Relaxed point defects in Ag5Ba2LaS6 (C2/m)

Each is one defect in a periodic cell, named by the atoms that it adds and removes. Nearby atoms may have rearranged, and its site needn't be the most stable one. Unless it was free, the lattice is the bulk crystal's, which may come from another functional.

S in place of one Ag atom (Ag24Ba10La5S31, charge +1), relaxed in r2SCAN+rVV10:
70
Lattice="-0.8021 0 11.153 6.944 -10.619 -0.0141 6.944 10.619 -0.0141" pbc="T T T"
Ag 13.783 0.001 0.005
S 5.181 -0.005 0.067
Ag 4.912 -4.25 0.437
Ag 11.87 -2.186 0.355
Ag 11.872 2.189 0.354
Ag 4.912 4.263 0.442
S 9.118 -6.424 1.039
S 9.117 6.424 1.04
S 9.121 -2.158 1.092
S 2.026 0.001 1.093
S 9.12 2.158 1.092
S 5.563 -8.472 2.835
Ag 7.038 -6.367 2.795
S 5.608 -4.212 2.843
Ag 7.057 -2.068 2.814
Ag 0.049 0.001 2.831
Ag 7.057 2.069 2.816
S 5.606 4.211 2.846
Ag 7.038 6.367 2.795
S 5.564 8.472 2.835
S 5.598 0.001 2.981
Ba 10.168 -4.273 3.227
Ba 3.229 -2.081 3.219
Ba 10.174 -0.001 3.222
Ba 3.228 2.079 3.217
Ba 10.168 4.276 3.227
S 8.419 -6.38 4.97
S 8.444 -2.132 5.003
S 1.447 0.001 4.975
S 8.441 2.132 5.005
S 8.419 6.38 4.97
La 6.503 -8.49 5.54
La 6.505 8.489 5.539
La 6.544 -4.237 5.561
La 6.572 -0.002 5.612
La 6.547 4.241 5.562
S 4.634 -6.352 6.142
S 11.576 -0.001 6.145
S 4.633 6.35 6.142
S 4.633 -2.131 6.181
S 4.635 2.133 6.182
Ba 2.806 -0.003 7.754
Ba 2.863 -4.242 7.862
Ba 9.849 -2.136 7.912
Ba 9.852 2.136 7.914
Ba 2.862 4.244 7.865
S 7.493 -8.485 8.264
Ag 6.047 -6.367 8.283
S 7.49 -4.238 8.289
Ag 6.048 -2.113 8.315
S 7.5 0.001 8.348
Ag 12.983 -0.001 8.313
Ag 6.045 2.112 8.318
S 7.49 4.237 8.29
Ag 6.047 6.366 8.283
S 7.492 8.484 8.264
S 4.035 -6.257 10.035
S 10.902 0.001 10.038
S 4.035 6.26 10.033
S 4.059 -1.827 10.115
S 4.057 1.819 10.123
Ag 8.247 -4.29 10.713
Ag 1.107 -2.056 10.737
Ag 1.107 2.059 10.737
Ag 8.248 4.29 10.714
Ag 8.164 0.001 10.799
Ag 6.171 -6.332 11.121
Ag 6.227 -2.305 11.126
Ag 6.224 2.308 11.127
Ag 6.172 6.336 11.12

S in place of one Ba atom (Ag25Ba9La5S31, charge -2), loosely relaxed in r2SCAN+rVV10:
70
Lattice="-0.8021 0 11.153 6.944 -10.619 -0.0141 6.944 10.619 -0.0141" pbc="T T T"
Ag 6.986 -2.146 -0.003
Ag 6.952 6.343 0.016
Ag 4.943 -0.015 0.317
Ag 5.023 -4.254 0.405
Ag 11.939 -2.132 0.428
Ag 11.867 2.15 0.394
Ag 4.96 4.203 0.384
S 9.1 -6.373 1.055
S 9.121 -2.128 1.073
S 2.154 0.051 1.065
S 9.087 2.128 1.086
S 9.09 6.327 1.112
Ag 7.058 -6.381 2.785
Ag 7.067 -2.123 2.827
S 5.614 0.005 2.817
Ag 0.011 0.054 2.763
Ag 7.051 2.139 2.823
S 5.621 4.291 2.835
Ag 7.046 6.435 2.842
S 5.516 -8.444 2.865
S 5.604 -4.256 2.858
S 5.571 8.513 2.916
Ba 10.196 -4.234 3.224
Ba 3.264 -2.095 3.233
Ba 10.163 0 3.228
Ba 3.285 2.143 3.176
Ba 10.176 4.271 3.245
S 1.494 0.112 4.762
S 8.483 -6.371 4.942
S 8.462 -2.1 4.986
S 8.44 2.119 4.989
S 8.464 6.387 4.986
La 6.61 -8.487 5.558
La 6.577 -4.247 5.563
La 6.452 0.001 5.595
La 6.561 4.272 5.554
La 6.696 8.572 5.662
S 4.647 -6.35 6.131
S 4.736 -2.19 6.051
S 11.616 0.007 6.112
S 4.702 2.201 6.063
S 4.681 6.402 6.131
S 1.695 -1.334 7.575
Ba 2.916 -4.125 7.905
Ba 9.873 -2.136 7.886
Ba 9.858 2.144 7.883
Ba 2.901 4.114 7.886
S 7.443 -8.434 8.267
Ag 6.032 -6.324 8.283
S 7.535 -4.225 8.269
Ag 5.962 -2.084 8.294
S 7.523 -0.003 8.258
Ag 12.826 0.242 8.329
Ag 5.97 2.074 8.285
S 7.551 4.206 8.262
Ag 5.967 6.148 8.316
S 7.078 8.476 8.694
S 4.012 -6.367 10.047
S 4.052 -2.173 10.095
S 10.885 0.001 10.098
S 4.04 2.13 10.056
S 4.013 6.375 10.062
Ag 1.293 2.075 10.644
Ag 8.159 -4.269 10.716
Ag 8.123 0.004 10.718
Ag 8.188 4.252 10.712
Ag 1.359 -2.128 10.946
Ag 6.147 -10.575 11.126
Ag 6.175 -6.436 11.101
Ag 6.167 2.141 11.134

S in place of one Ba atom (Ag25Ba9La5S31, charge -4), loosely relaxed in r2SCAN+rVV10:
70
Lattice="-0.8021 0 11.153 6.944 -10.619 -0.0141 6.944 10.619 -0.0141" pbc="T T T"
Ag 6.853 -10.435 -0.01
Ag 6.917 2.12 0.097
Ag 6.756 -1.993 0.198
Ag 5.297 -4.603 0.395
Ag 11.803 -1.981 0.385
Ag 11.682 2.192 0.41
Ag 4.941 4.457 0.548
S 9.133 -6.424 1.024
S 9.015 -2.098 1.075
S 2.004 0.067 1.114
S 9.062 2.09 1.143
S 8.935 6.259 1.077
Ag 7.107 -6.576 2.704
S 5.769 -4.401 2.813
Ag 0.02 -0.025 2.834
Ag 7 6.423 2.825
S 5.469 -8.532 2.866
Ba 3.333 -2.175 2.895
Ag 6.966 2.118 2.936
S 5.553 4.293 2.947
S 5.464 8.496 2.872
Ag 6.993 -2.092 2.977
S 5.583 0.013 2.995
Ba 10.126 -4.249 3.211
Ba 3.315 2.077 3.218
Ba 10.034 0 3.331
Ba 10.168 4.276 3.278
S 8.519 -6.469 4.914
S 1.501 -0.034 4.878
S 8.424 2.149 5.025
S 8.447 6.433 4.962
S 8.422 -2.123 5.075
La 6.628 -8.556 5.536
La 6.624 -4.335 5.505
S 4.63 -2.588 5.529
La 6.608 4.28 5.616
La 6.612 8.523 5.561
La 6.065 -0.15 5.87
S 4.719 -6.413 6.069
S 11.614 0.017 6.103
S 4.677 2.361 6.112
S 4.627 6.41 6.11
Ba 9.893 2.255 7.796
Ba 9.903 -2.065 7.861
Ba 2.914 4.202 7.869
Ba 3.084 -3.615 8.006
S 4.285 -0.681 7.969
S 7.511 -8.445 8.22
Ag 6.086 -6.346 8.216
S 7.74 0.133 8.231
S 7.502 -4.186 8.302
Ag 13.012 0.083 8.296
S 7.576 4.346 8.3
Ag 5.97 6.337 8.301
S 7.325 8.492 8.291
Ag 6.026 2.11 8.35
Ag 6.183 -2.125 8.527
S 4.075 -6.395 9.938
S 10.909 0.092 9.992
S 4.066 2.497 10.131
S 3.901 6.484 10.056
Ag 4.015 0.06 10.387
Ag 1.495 1.849 10.52
Ag 1.014 -2.01 10.699
Ag 8.021 -0.046 10.688
Ag 8.128 4.193 10.734
Ag 7.897 -4.259 10.817
Ag 6.264 -6.795 10.995
S 3.619 -2.322 10.985
Ag 6.046 6.485 11.121

S in place of one Ba atom (Ag25Ba9La5S31, charge -1, atomic moments summing to 0.7 μB), loosely relaxed in r2SCAN+rVV10:
70
Lattice="-0.8021 0 11.153 6.944 -10.619 -0.0141 6.944 10.619 -0.0141" pbc="T T T"
Ag 6.971 -2.141 -0.014
Ag 6.963 2.144 -0.005
Ag 6.962 6.392 -0.003
Ag 4.933 -0.017 0.301
Ag 5.031 -4.261 0.387
Ag 11.913 -2.118 0.423
Ag 11.851 2.13 0.416
Ag 4.976 4.238 0.382
S 9.106 -6.386 1.049
S 9.111 -2.129 1.064
S 2.114 0.061 1.137
S 9.091 2.128 1.085
S 9.092 6.359 1.087
Ag 7.073 -6.386 2.787
S 5.616 -4.267 2.845
Ag 7.06 -2.119 2.817
Ag 0.047 0.045 2.75
S 5.604 0.006 2.809
Ag 7.047 2.137 2.831
S 5.625 4.293 2.839
Ag 7.063 6.425 2.832
S 5.549 -8.468 2.873
S 5.579 8.51 2.906
Ba 10.184 -4.245 3.208
Ba 3.283 -2.119 3.242
Ba 10.151 0 3.232
Ba 3.299 2.159 3.204
Ba 10.174 4.261 3.23
S 1.474 0.061 4.803
S 8.476 -6.378 4.957
S 8.453 -2.104 4.982
S 8.438 2.114 4.994
S 8.459 6.373 4.989
La 6.592 -8.475 5.576
La 6.584 -4.248 5.559
La 6.445 0.003 5.597
La 6.558 4.256 5.56
La 6.648 8.521 5.607
S 4.647 -6.362 6.133
S 4.725 -2.198 6.068
S 11.617 -0.011 6.12
S 4.691 2.197 6.083
S 4.67 6.402 6.132
S 1.768 -1.309 7.493
Ba 2.938 -4.175 7.908
Ba 9.836 -2.131 7.897
Ba 9.824 2.141 7.893
Ba 2.901 4.119 7.907
S 7.456 -8.451 8.272
Ag 6.031 -6.351 8.293
S 7.519 -4.237 8.275
Ag 5.98 -2.094 8.295
S 7.505 0.004 8.271
Ag 12.825 0.248 8.326
Ag 5.958 2.072 8.301
S 7.517 4.239 8.279
Ag 5.982 6.239 8.303
S 7.175 8.565 8.644
S 4.008 -6.383 10.055
S 4.029 -2.168 10.075
S 10.9 0.003 10.081
S 4.028 2.136 10.082
S 4.026 6.393 10.055
Ag 1.325 2.057 10.649
Ag 8.14 -4.278 10.72
Ag 8.12 0.008 10.726
Ag 8.173 4.255 10.724
Ag 1.4 -2.079 10.936
Ag 6.152 -10.568 11.107
Ag 6.175 -6.467 11.106

S in place of one Ba atom (Ag25Ba9La5S31, charge -3, atomic moments summing to 0.7 μB), loosely relaxed in r2SCAN+rVV10:
70
Lattice="-0.8021 0 11.153 6.944 -10.619 -0.0141 6.944 10.619 -0.0141" pbc="T T T"
Ag 6.852 -10.463 -0.003
Ag 6.905 2.109 0.075
Ag 6.762 -2.025 0.21
Ag 11.823 -2.057 0.376
Ag 11.689 2.151 0.415
Ag 5.325 -4.625 0.481
Ag 4.925 4.32 0.497
S 9.128 -6.425 1.045
S 9.007 -2.113 1.101
S 2.01 0.089 1.104
S 9.044 2.102 1.133
S 8.948 6.273 1.06
Ag 7.065 -6.472 2.711
Ag 0.022 0.023 2.84
Ag 7.009 6.44 2.82
S 5.477 -8.485 2.871
S 5.68 -4.31 2.892
Ba 3.3 -2.125 2.908
S 5.595 0.036 2.927
Ag 6.98 2.134 2.903
S 5.574 4.299 2.909
S 5.488 8.521 2.864
Ag 7.005 -2.06 2.98
Ba 10.15 -4.24 3.216
Ba 3.303 2.094 3.226
Ba 10.074 0.009 3.298
Ba 10.153 4.29 3.262
S 8.478 -6.419 4.923
S 1.497 0.007 4.903
S 8.397 2.127 5.032
S 8.455 6.445 4.96
S 8.424 -2.083 5.076
La 6.597 -8.519 5.547
La 6.601 -4.284 5.569
S 4.61 -2.411 5.647
La 6.597 4.311 5.591
La 6.611 8.542 5.569
La 6.214 -0.051 5.785
S 4.668 -6.358 6.113
S 11.605 0.036 6.112
S 4.715 2.34 6.112
S 4.629 6.408 6.116
S 4.234 -0.864 7.805
Ba 9.909 2.223 7.837
Ba 9.918 -2.081 7.885
Ba 2.912 4.199 7.852
Ba 3.025 -3.835 8.017
S 7.487 -8.432 8.223
Ag 6.056 -6.338 8.246
S 7.516 -4.201 8.325
S 7.702 0.136 8.27
Ag 13.015 0.076 8.3
Ag 6.121 2.204 8.318
S 7.613 4.372 8.276
Ag 5.969 6.355 8.305
S 7.346 8.496 8.294
Ag 6.248 -2.112 8.548
S 4.064 -6.391 9.992
S 10.907 0.053 10.018
S 4.081 2.352 10.027
S 3.902 6.398 10.063
Ag 3.963 -0.035 10.252
Ag 1.458 1.879 10.527
Ag 1 -2.032 10.72
Ag 8.055 -0.058 10.735
Ag 8.119 4.194 10.729
Ag 7.901 -4.267 10.832
S 3.648 -2.346 10.909
Ag 6.265 -6.798 11.016
Ag 6.043 6.404 11.123

S in place of one La atom (Ag25Ba10La4S31, charge +1), relaxed in r2SCAN+rVV10:
70
Lattice="-0.8021 0 11.153 6.944 -10.619 -0.0141 6.944 10.619 -0.0141" pbc="T T T"
Ag 6.882 -6.412 0.073
Ag 13.823 0.081 0.062
Ag 4.942 -4.222 0.417
Ag 11.91 -2.143 0.391
Ag 4.94 0.034 0.406
Ag 11.811 2.156 0.367
Ag 4.945 4.191 0.402
S 9.066 -6.402 1.05
S 9.088 -2.147 1.035
S 9.138 2.114 1.044
S 9.09 6.378 1.031
S 2.122 0.014 1.061
S 5.635 -8.518 2.81
Ag 7.084 -2.141 2.82
S 5.617 -0.009 2.839
Ag 7.04 2.115 2.822
S 5.615 4.236 2.837
Ag 7.083 6.366 2.821
Ag 7.095 -6.437 2.877
S 5.624 -4.289 2.855
Ag 0.155 0.022 2.895
S 5.619 8.508 2.853
Ba 10.175 -0.002 3.134
Ba 10.175 4.23 3.139
Ba 10.223 -4.264 3.179
Ba 3.28 -2.131 3.193
Ba 3.136 2.115 3.334
S 8.521 -6.266 4.951
S 8.515 -2.094 4.998
S 1.58 -0.129 4.968
S 8.476 2.117 4.975
S 8.516 6.324 4.995
S 5.988 -8.501 5.522
La 6.683 -4.276 5.523
La 6.677 8.503 5.521
La 6.545 -0.016 5.552
La 6.541 4.252 5.551
S 4.885 -6.838 6.021
S 11.823 0.455 6.008
S 4.694 -2.206 6.126
S 4.684 2.115 6.138
S 4.688 6.438 6.128
Ba 2.857 0.024 7.869
Ba 9.765 2.121 7.948
Ba 2.864 4.212 7.866
Ba 2.86 -4.16 7.974
Ba 9.816 -2.213 7.964
S 7.479 -8.498 8.273
S 7.457 -4.246 8.274
Ag 5.997 -2.101 8.314
S 7.507 -0.019 8.266
Ag 6.045 2.118 8.305
S 7.505 4.255 8.271
Ag 5.996 6.333 8.313
S 7.437 8.494 8.277
Ag 6.077 -6.364 8.394
Ag 12.998 -0.003 8.373
S 4.014 -6.35 9.988
S 10.95 -0.009 9.997
S 4.039 2.114 10.04
S 3.974 -2.105 10.084
S 3.974 6.341 10.087
Ag 8.087 -4.313 10.715
Ag 1.109 -2.064 10.733
Ag 8.161 -0.029 10.712
Ag 1.217 2.122 10.7
Ag 8.156 4.25 10.719
Ag 6.132 -2.118 11.134
Ag 6.184 2.11 11.126
Ag 6.131 6.341 11.136

S in place of one La atom (Ag25Ba10La4S31, charge -1), relaxed in r2SCAN+rVV10:
70
Lattice="-0.8021 0 11.153 6.944 -10.619 -0.0141 6.944 10.619 -0.0141" pbc="T T T"
Ag 11.467 2.112 0.05
Ag 7.072 2.181 0.027
Ag 6.89 -6.508 0.065
Ag 11.941 -2.16 0.335
Ag 5.021 -4.197 0.388
Ag 5.013 0.078 0.441
Ag 4.843 4.211 0.449
S 2.257 0.08 0.989
S 9.06 6.367 1.033
S 9.091 -2.052 1.081
S 8.987 -6.26 1.19
S 9.138 2.168 1.255
Ag 7.071 9.917 1.885
S 5.598 -4.323 2.835
Ag 7.002 -2.134 2.814
Ag 7.043 6.308 2.801
S 5.538 0.016 2.897
Ag 6.941 2.14 2.865
S 5.501 4.246 2.884
S 5.49 8.41 2.871
Ag 6.937 -6.501 2.993
S 6.226 -8.954 3.079
Ba 3.286 -2.172 3.111
Ba 10.083 -4.211 3.281
Ba 10.184 -0.006 3.308
Ba 3.077 2.201 3.338
Ba 10.185 4.296 3.349
S 6.926 -9.553 4.961
S 8.492 -6.201 5.005
S 8.354 -2.11 4.993
S 1.709 -0.125 4.956
S 8.386 2.153 4.981
S 8.385 6.435 4.965
La 6.508 -4.328 5.606
La 6.513 -0.005 5.596
La 6.517 4.309 5.583
La 6.453 8.622 5.555
S 4.56 -2.056 6.129
S 4.523 -6.25 6.179
S 11.219 -0.267 6.23
S 4.633 2.154 6.186
S 4.646 6.416 6.168
Ba 9.949 2.118 7.736
Ba 2.808 4.255 7.848
Ba 2.878 -4.181 7.907
Ba 9.736 -2.185 7.996
Ba 2.888 0.036 8.039
Ag 12.947 0.124 7.959
Ag 6.033 -6.485 8.221
Ag 5.962 -2.099 8.298
S 7.479 0.017 8.321
Ag 6.121 2.173 8.299
S 7.531 4.285 8.28
Ag 6.031 6.409 8.314
S 7.456 8.567 8.268
S 7.381 -4.261 8.353
S 7.502 -8.518 8.467
S 4.154 2.146 10.049
S 4.019 -6.318 10.058
S 3.998 -2.091 10.114
S 11.039 -0.061 10.09
S 3.966 6.301 10.081
Ag 6.365 -9.855 10.662
Ag 8.269 0.086 10.725
Ag 8.26 4.229 10.702
Ag 8.038 -4.23 10.777
Ag 0.889 -2.032 10.775
Ag 1.608 2.463 10.781
Ag 6.172 -2.009 11.13
Ag 6.118 6.242 11.128

S in place of one La atom (Ag25Ba10La4S31, charge -3), relaxed in r2SCAN+rVV10:
70
Lattice="-0.8021 0 11.153 6.944 -10.619 -0.0141 6.944 10.619 -0.0141" pbc="T T T"
Ag 6.929 -10.548 -0.001
Ag 6.93 2.02 0.025
Ag 6.952 6.21 0.013
Ag 11.747 2.091 0.224
Ag 5.062 -4.301 0.328
Ag 12.018 -2.111 0.349
Ag 4.756 -0.05 0.479
Ag 4.878 4.107 0.456
S 9.055 -2.046 1.005
S 9.031 -6.343 1.104
S 9.094 6.307 1.069
S 2.1 -0.049 1.174
S 8.996 2.103 1.164
S 5.433 -8.58 2.63
Ag 6.853 -6.468 2.602
S 5.604 -4.24 2.797
Ag 7.021 -2.075 2.788
Ag 7.042 6.317 2.828
S 5.652 8.505 2.811
S 5.478 0.001 2.908
Ag 6.952 2.093 2.856
S 5.517 4.219 2.889
Ba 10.257 -4.126 3.024
Ag 0.052 0.138 3.003
Ba 3.203 -2.198 3.263
Ba 10.208 -0.012 3.278
Ba 10.219 4.201 3.274
Ba 3.006 2.143 3.433
S 8.406 -2.155 4.937
S 7.531 -7.149 4.98
S 1.608 -0.221 4.992
S 8.378 2.097 4.983
S 8.381 6.315 4.99
S 9.166 -5.89 5.232
La 6.599 -4.464 5.506
La 6.525 -0.079 5.574
La 6.493 4.237 5.593
La 6.541 8.566 5.574
S 4.694 -2.213 6.138
S 11.475 -0.188 6.143
S 4.439 -6.19 6.168
S 4.642 2.068 6.221
S 4.687 6.372 6.178
Ba 10.012 2.097 7.712
Ba 2.873 -4.245 7.903
Ba 9.837 -2.216 7.869
Ba 2.81 -0.034 7.864
Ag 6.071 -6.56 8.064
Ba 2.872 4.178 8.141
Ag 13.012 0.07 8.166
S 7.453 -4.325 8.297
Ag 6.043 -2.164 8.303
S 7.548 -0.054 8.252
Ag 6.093 2.053 8.345
S 7.5 4.195 8.282
S 7.45 8.472 8.328
Ag 6.035 6.324 8.352
S 7.528 -8.541 8.475
S 3.962 -6.385 9.976
S 10.959 -0.073 9.96
S 3.972 -2.132 10.051
S 4.04 2.017 10.074
S 3.978 6.318 10.166
Ag 8.311 0.113 10.669
Ag 8.234 4.141 10.716
Ag 7.959 -4.207 10.756
Ag 1.088 -2.144 10.8
Ag 6.167 -6.489 10.943
Ag 1.264 2.074 10.874
Ag 6.104 -1.954 11.118

S in place of one La atom (Ag25Ba10La4S31, charge -5), relaxed in r2SCAN+rVV10:
70
Lattice="-0.8021 0 11.153 6.944 -10.619 -0.0141 6.944 10.619 -0.0141" pbc="T T T"
Ag 6.833 -6.548 0.08
Ag 6.952 -1.939 0.072
Ag 6.92 2.235 0.065
Ag 12.083 -2.055 0.327
Ag 5.097 -4.296 0.395
Ag 4.88 0.113 0.494
Ag 4.717 4.229 0.525
S 2.113 -0.073 1.026
S 9.089 6.245 1
S 9.108 -2.038 1.101
S 9.031 -6.351 1.191
S 8.965 2.138 1.239
S 5.488 -8.167 2.03
Ag 0.067 0.143 2.493
S 5.679 -4.227 2.839
Ag 6.989 6.207 2.762
S 5.625 8.405 2.76
Ag 7.068 -2.004 2.869
S 5.478 0.024 2.944
Ag 6.913 2.136 2.884
S 5.395 4.184 2.957
Ag 6.983 -6.545 3.146
Ba 3.293 -2.241 3.072
Ba 10.152 -4.177 3.254
Ba 10.25 4.269 3.254
Ba 10.602 0.229 3.381
Ba 2.704 1.934 3.672
S 6.484 -9.574 4.706
S 8.384 6.364 4.899
S 8.423 -2.087 5.003
S 8.394 2.17 4.964
S 8.564 -6.136 5.051
S 2.226 -0.639 5.218
La 6.631 8.94 5.443
La 6.556 -4.305 5.619
La 6.554 -0.014 5.61
La 6.493 4.352 5.571
S 4.533 -6.178 6.126
S 4.676 2.154 6.233
S 4.668 6.43 6.167
S 4.851 -2.162 6.283
S 11.153 -0.36 6.36
Ba 9.941 2.15 7.642
Ba 2.848 -4.096 7.787
Ag 12.988 0.433 7.832
Ba 2.903 4.268 7.912
Ba 9.728 -2.281 8.03
Ba 2.948 -0.006 8.029
Ag 6.057 -6.598 8.152
S 7.507 0.036 8.335
S 7.525 4.324 8.259
Ag 6.058 6.492 8.298
S 7.439 8.631 8.289
S 7.659 -8.479 8.444
S 7.44 -4.369 8.388
Ag 6.119 -2.167 8.449
Ag 6.121 2.191 8.371
S 4.005 -6.183 9.834
S 10.916 -0.098 9.905
S 4.059 2.169 10.066
S 3.993 6.321 10.122
S 3.996 -2.089 10.173
Ag 1.045 -2.264 10.728
Ag 8.415 4.024 10.651
Ag -0.717 0.089 10.79
Ag 8.289 0.148 10.77
Ag 7.927 -4.253 10.888
Ag 10.756 2.119 10.911
Ag 1.29 2.213 10.874
Ag 6.153 6.064 11.096

S in place of one La atom (Ag25Ba10La4S31, charge -2, atomic moments summing to 0.7 μB), loosely relaxed in r2SCAN+rVV10:
70
Lattice="-0.8021 0 11.153 6.944 -10.619 -0.0141 6.944 10.619 -0.0141" pbc="T T T"
Ag 6.94 -10.524 0.011
Ag 6.95 2.036 0.028
Ag 6.956 6.237 0.015
Ag 5.068 -4.296 0.325
Ag 12.019 -2.085 0.348
Ag 11.796 2.182 0.295
Ag 4.799 -0.044 0.472
Ag 4.914 4.134 0.455
S 9.065 -2.057 1.018
S 9.023 -6.359 1.097
S 9.096 6.308 1.076
S 2.113 -0.036 1.158
S 9.033 2.094 1.162
Ag 6.866 -6.543 2.543
S 5.488 -8.591 2.683
S 5.624 -4.287 2.798
Ag 7.026 -2.109 2.793
Ag 7.031 6.329 2.835
S 5.636 8.512 2.82
S 5.503 -0.016 2.9
Ag 6.964 2.094 2.853
S 5.52 4.216 2.892
Ba 10.265 -4.145 3.03
Ag 0.069 0.087 3.002
Ba 3.211 -2.196 3.254
Ba 10.19 -0.016 3.305
Ba 10.186 4.2 3.282
Ba 3.067 2.09 3.413
S 7.457 -7.218 4.909
S 8.402 -2.167 4.951
S 1.607 -0.237 4.995
S 8.375 2.099 4.988
S 8.37 6.319 4.997
S 9.05 -5.952 5.161
La 6.547 -4.431 5.528
La 6.519 -0.068 5.58
La 6.481 4.23 5.604
La 6.519 8.563 5.594
S 4.687 -2.215 6.14
S 4.409 -6.173 6.171
S 11.47 -0.171 6.16
S 4.631 2.071 6.218
S 4.63 6.344 6.174
Ba 9.982 2.105 7.725
Ba 2.849 -4.239 7.925
Ba 9.846 -2.188 7.894
Ba 2.822 -0.025 7.865
Ag 6.061 -6.557 8.022
Ba 2.921 4.191 8.126
Ag 12.99 0.091 8.198
S 7.47 -4.333 8.284
Ag 6.042 -2.182 8.305
S 7.533 -0.056 8.261
Ag 6.086 2.054 8.344
S 7.482 4.206 8.3
Ag 6.012 6.337 8.345
S 7.429 8.487 8.342
S 7.536 -8.516 8.407
S 3.982 -6.381 9.968
S 10.959 -0.003 10.012
S 3.978 -2.13 10.056
S 4.041 2.039 10.089
S 3.974 6.339 10.179
Ag 7.99 -4.199 10.746
Ag 8.275 0.089 10.674
Ag 8.227 4.155 10.729
Ag 1.105 -2.146 10.806
Ag 1.294 2.057 10.809
Ag 6.211 -6.486 10.873
Ag 6.115 -1.974 11.121

S in place of one La atom (Ag25Ba10La4S31, charge -4, atomic moments summing to 0.6 μB), loosely relaxed in r2SCAN+rVV10:
70
Lattice="-0.8021 0 11.153 6.944 -10.619 -0.0141 6.944 10.619 -0.0141" pbc="T T T"
Ag 6.916 -6.466 -0.005
Ag 6.923 -1.935 0.035
Ag 6.9 2.176 0.017
Ag 11.658 2.191 0.101
Ag 5.09 -4.248 0.347
Ag 12.032 -2.079 0.292
Ag 4.797 0.144 0.458
Ag 4.723 4.237 0.467
S 9.05 6.259 0.971
S 9.076 -2.069 1.08
S 2.044 -0.057 1.131
S 9.024 -6.346 1.19
S 8.957 2.124 1.168
S 5.392 -8.384 2.478
Ag -0.083 0.149 2.707
S 5.676 -4.291 2.797
Ag 7.036 -2.083 2.843
Ag 7 6.312 2.773
S 5.605 8.496 2.771
S 5.51 0.005 2.884
Ag 6.921 2.137 2.859
S 5.453 4.222 2.896
Ag 6.989 -6.557 3.023
Ba 3.335 -2.276 2.98
Ba 10.17 -4.191 3.24
Ba 10.246 0.047 3.266
Ba 10.198 4.245 3.261
Ba 2.889 1.981 3.544
S 8.407 6.37 4.904
S 8.575 -6.147 4.986
S 8.412 -2.09 4.976
S 8.38 2.142 4.965
S 0.304 0.979 5.083
S 2.282 -0.695 5.154
La 6.643 8.813 5.464
La 6.553 -4.324 5.583
La 6.508 -0.026 5.593
La 6.512 4.333 5.553
S 4.526 -6.187 6.138
S 4.68 6.439 6.138
S 11.3 -0.22 6.176
S 4.651 2.151 6.216
S 4.802 -2.175 6.26
Ba 10.005 2.146 7.686
Ba 2.878 -4.131 7.838
Ba 9.829 -2.163 7.904
Ba 2.84 4.257 7.87
Ba 2.827 0.056 8.006
Ag 13.012 0.241 7.991
Ag 6.067 -6.467 8.155
S 7.548 4.299 8.236
S 7.493 -4.282 8.343
S 7.536 0.053 8.279
Ag 6.108 2.176 8.333
Ag 6.048 6.413 8.285
S 7.425 8.584 8.294
Ag 6.126 -2.111 8.402
S 7.538 -8.444 8.532
S 4.015 -6.253 9.921
S 10.892 -0.001 9.948
S 4.033 2.19 10.025
S 3.964 -2.051 10.143
S 3.961 6.351 10.064
Ag 8.253 0.085 10.722
Ag 8.306 4.084 10.651
Ag 8.009 -4.238 10.819
Ag 0.975 -2.167 10.764
Ag 1.297 2.149 10.922
Ag 6.135 -10.472 10.958
Ag 6.095 6.157 11.103

Ag in place of one S atom (Ag26Ba10La5S29, charge +1), relaxed in r2SCAN+rVV10:
70
Lattice="-0.8021 0 11.153 6.944 -10.619 -0.0141 6.944 10.619 -0.0141" pbc="T T T"
Ag 6.892 -6.233 0.028
Ag 6.892 6.232 0.028
Ag 5.251 0.003 0.347
Ag 4.831 -4.246 0.436
Ag 11.956 -2.099 0.355
Ag 11.956 2.101 0.353
Ag 4.828 4.249 0.436
Ag 2.556 -0.003 0.852
S 9.044 -6.413 1.104
S 9.078 -2.133 1.056
S 9.078 2.133 1.057
S 9.044 6.413 1.104
Ag 0.35 0.002 2.641
S 5.636 -8.54 2.808
Ag 7.021 -2.095 2.803
S 5.47 0.001 2.84
Ag 7.021 2.097 2.802
S 5.637 8.542 2.808
Ag 7.031 -6.383 2.857
S 5.596 -4.259 2.858
S 5.596 4.26 2.857
Ag 7.031 6.385 2.856
Ba 10.189 -4.221 3.205
Ba 10.192 -0.001 3.175
Ba 10.19 4.223 3.203
Ba 3.258 -2.21 3.335
Ba 3.257 2.211 3.332
S 1.503 0.001 4.921
S 8.432 -6.358 5.011
S 8.417 -2.109 4.965
S 8.418 2.115 4.964
S 8.432 6.359 5.01
La 6.515 -8.506 5.526
La 6.514 8.508 5.528
La 6.543 -4.251 5.582
La 6.536 0.003 5.574
La 6.541 4.255 5.581
S 4.645 -6.383 6.144
S 11.573 0.002 6.095
S 4.645 6.384 6.144
S 4.645 -2.127 6.176
S 4.645 2.13 6.175
Ba 2.91 -4.247 7.921
Ba 9.833 -2.115 7.899
Ba 2.913 0.001 7.907
Ba 9.833 2.117 7.901
Ba 2.91 4.25 7.92
S 7.495 -8.528 8.234
S 7.494 8.53 8.234
Ag 6.034 -6.398 8.327
S 7.477 -4.259 8.304
Ag 6.028 -2.131 8.327
S 7.467 0.001 8.277
Ag 12.933 0 8.268
Ag 6.028 2.132 8.326
S 7.478 4.26 8.303
Ag 6.034 6.397 8.327
S 10.929 0.001 10.018
S 3.986 -6.364 10.059
S 3.96 -2.101 10.115
S 3.961 2.105 10.113
S 3.986 6.367 10.059
Ag 8.225 -4.273 10.73
Ag 1.029 -2.289 10.664
Ag 8.064 0.001 10.746
Ag 1.027 2.285 10.668
Ag 8.228 4.273 10.729
Ag 6.149 -2.278 11.127
Ag -0.742 -0.001 11.092
Ag 6.15 2.283 11.126
